Relaxed structures: MnCoAl12

One point defect at a time was put into MnCoAl12: Al vacancy (next to 10 Al and 1 Co); Al vacancy (next to 9 Al and 2 Mn). The perfect cell has 28 atoms. Its lattice was held, and the atoms relaxed.

A neutral Al vacancy (next to 10 Al and 1 Co) in MnCoAl12 (Amm2), 28-atom cell, relaxed in r2SCAN:
27
Lattice="0 0 6.4362 0 -7.402 0 8.681 0 0" pbc="T T T"
Al 6.514 -6.118 0.186
Al 6.514 -1.284 0.186
Al 2.209 -6.131 0.367
Al 2.209 -1.271 0.367
Co 4.382 0 0.426
Al 1.263 -3.701 1.143
Al 7.333 -3.701 1.169
Al 4.352 -5.078 1.568
Al 4.352 -2.324 1.568
Al 8.66 -6.06 2.088
Al 8.66 -1.342 2.088
Al 5.389 0 2.609
Mn 8.668 -3.701 3.204
Al 2.198 -5.033 3.321
Al 2.198 -2.369 3.321
Al 6.499 -5.01 3.465
Al 6.499 -2.392 3.465
Co 4.334 -3.701 3.689
Al 1.535 0 4.331
Al 7.489 0 4.294
Al 4.277 -6.051 4.799
Al 4.277 -1.351 4.799
Al 0.09 -5.079 5.298
Al 0.09 -2.323 5.298
Al 2.916 -3.701 5.644
Al 5.576 -3.701 5.749
Mn 0.032 0 6.403

A neutral Al vacancy (next to 10 Al and 1 Co) in MnCoAl12 (Amm2), 28-atom cell, relaxed in PBEsol:
27
Lattice="0 0 6.4574 0 -7.403 0 8.6933 0 0" pbc="T T T"
Al 6.525 -6.12 0.188
Al 6.525 -1.283 0.188
Al 2.213 -6.134 0.375
Al 2.213 -1.269 0.375
Co 4.389 0 0.429
Al 1.266 -3.701 1.143
Al 7.347 -3.701 1.171
Al 4.356 -5.077 1.581
Al 4.356 -2.326 1.581
Al 8.669 -6.065 2.09
Al 8.669 -1.338 2.09
Al 5.379 0 2.621
Mn 8.681 -3.701 3.206
Al 2.203 -5.034 3.329
Al 2.203 -2.369 3.329
Al 6.508 -5.01 3.474
Al 6.508 -2.393 3.474
Co 4.342 -3.701 3.708
Al 1.54 0 4.335
Al 7.491 0 4.306
Al 4.284 -6.055 4.819
Al 4.284 -1.348 4.819
Al 0.089 -5.078 5.308
Al 0.089 -2.325 5.308
Al 2.931 -3.701 5.67
Al 5.591 -3.701 5.768
Mn 0.033 0 6.415

A neutral Al vacancy (next to 9 Al and 2 Mn) in MnCoAl12 (Amm2), 28-atom cell, relaxed in r2SCAN:
27
Lattice="0 0 6.4362 0 -7.402 0 8.681 0 0" pbc="T T T"
Al 2.134 -6.109 0.246
Al 6.547 -6.109 0.246
Al 2.165 -1.301 0.218
Al 6.516 -1.301 0.218
Co 4.34 0 0.482
Al 1.269 -3.725 1.183
Al 7.412 -3.725 1.183
Al 4.34 -5.06 1.59
Al 4.34 -2.349 1.576
Al 0 -1.218 2.115
Al 3.025 -0.006 2.505
Al 5.656 -0.006 2.505
Mn 0 -3.583 3.263
Al 2.086 -5.028 3.361
Al 6.595 -5.028 3.361
Al 2.186 -2.407 3.412
Al 6.495 -2.407 3.412
Co 4.34 -3.707 3.701
Al 1.298 -0.012 4.354
Al 7.383 -0.012 4.354
Al 4.34 -6.021 4.792
Al 4.34 -1.359 4.808
Al 0 -5.066 5.281
Al 0 -2.328 5.32
Al 3.002 -3.724 5.703
Al 5.679 -3.724 5.703
Mn 0 -0.045 6.35

A neutral Al vacancy (next to 9 Al and 2 Mn) in MnCoAl12 (Amm2), 28-atom cell, relaxed in PBEsol:
27
Lattice="0 0 6.4574 0 -7.403 0 8.6933 0 0" pbc="T T T"
Al 2.171 -1.3 0.207
Al 6.522 -1.3 0.207
Al 2.115 -6.11 0.282
Al 6.579 -6.11 0.282
Co 4.347 -0.004 0.493
Al 1.268 -3.708 1.182
Al 7.425 -3.708 1.182
Al 4.347 -5.064 1.6
Al 4.347 -2.362 1.584
Al 0 -1.179 2.119
Al 3.033 -0.018 2.519
Al 5.66 -0.018 2.519
Al 2.081 -5.033 3.347
Al 6.612 -5.033 3.347
Mn 0 -3.58 3.263
Al 2.186 -2.411 3.428
Al 6.507 -2.411 3.428
Co 4.347 -3.715 3.72
Al 1.302 -7.401 4.366
Al 7.391 -7.401 4.366
Al 4.347 -6.031 4.821
Al 4.347 -1.363 4.833
Al 0 -5.062 5.288
Al 0 -2.326 5.323
Al 3.005 -3.738 5.722
Al 5.688 -3.738 5.722
Mn 0 -0.048 6.356
